Relaxed structures: W(110) on TiN(001) (rock salt structure)

The metal film is strained to fit the substrate, and the learned potential PET-MAD placed it. DFT then relaxed the substrate's upper half and the film's two nearest planes, with the rest of the film rigid.

The substrate's slab alone (24 N and 24 Ti atoms), relaxed in r2SCAN+rVV10:
48
Lattice="2.9876 2.9876 0 -8.9629 8.9629 0 0 0 26.647" pbc="T T F"
N 0 2.987 5.5
N 2.987 2.987 5.5
N -5.976 5.975 5.5
N -2.988 5.975 5.5
N 0 5.975 5.5
N -5.976 8.963 5.5
Ti 1.494 1.493 5.66
Ti -1.494 4.481 5.66
Ti 1.494 4.481 5.66
Ti -4.482 7.469 5.66
Ti -1.494 7.469 5.66
Ti -4.482 10.456 5.66
Ti 0 0 7.657
N -1.494 1.494 7.657
N 1.494 1.494 7.657
Ti -2.988 2.988 7.657
Ti 0 2.988 7.657
N -4.481 4.481 7.657
N -1.494 4.481 7.657
Ti -5.975 5.975 7.657
Ti -2.988 5.975 7.657
N -7.469 7.469 7.657
N -4.482 7.469 7.657
Ti -5.975 8.963 7.657
N 0 0 9.787
Ti -1.494 1.494 9.766
Ti 1.494 1.494 9.766
N -2.987 2.988 9.787
N 0 2.988 9.787
Ti -4.481 4.482 9.766
Ti -1.494 4.482 9.766
N -5.975 5.975 9.787
N -2.987 5.976 9.787
Ti -7.469 7.469 9.766
Ti -4.481 7.469 9.766
N -5.975 8.963 9.787
Ti 0 0 11.78
Ti -2.987 2.988 11.78
Ti 0.001 2.988 11.78
Ti -5.975 5.975 11.78
Ti -2.987 5.976 11.78
Ti -5.975 8.963 11.78
N -1.493 1.494 11.937
N 1.494 1.494 11.937
N -4.481 4.482 11.937
N -1.493 4.482 11.937
N -7.469 7.469 11.937
N -4.481 7.469 11.937

The strained film alone (32 W atoms), relaxed in r2SCAN+rVV10:
32
Lattice="2.9876 2.9876 0 -8.9629 8.9629 0 0 0 26.647" pbc="T T F"
W 0.084 0.088 14.171
W -2.157 2.329 14.171
W 0.457 2.702 14.171
W -4.398 4.569 14.171
W -1.784 4.943 14.171
W -6.639 6.81 14.171
W -4.024 7.184 14.171
W -6.265 9.424 14.171
W -1.029 1.2 16.398
W -3.27 3.441 16.398
W -0.656 3.814 16.398
W -5.511 5.681 16.398
W -2.897 6.055 16.398
W -7.752 7.922 16.398
W -5.137 8.296 16.398
W -7.378 10.536 16.398
W -2.15 2.319 18.695
W 0.465 2.692 18.695
W -4.39 4.56 18.695
W -1.776 4.933 18.695
W -6.631 6.8 18.695
W -4.017 7.174 18.695
W -8.872 9.041 18.695
W -6.258 9.415 18.695
W -1.029 1.198 20.93
W -3.27 3.439 20.93
W -0.656 3.813 20.93
W -5.511 5.68 20.93
W -2.897 6.053 20.93
W -7.752 7.921 20.93
W -5.137 8.294 20.93
W -7.378 10.535 20.93
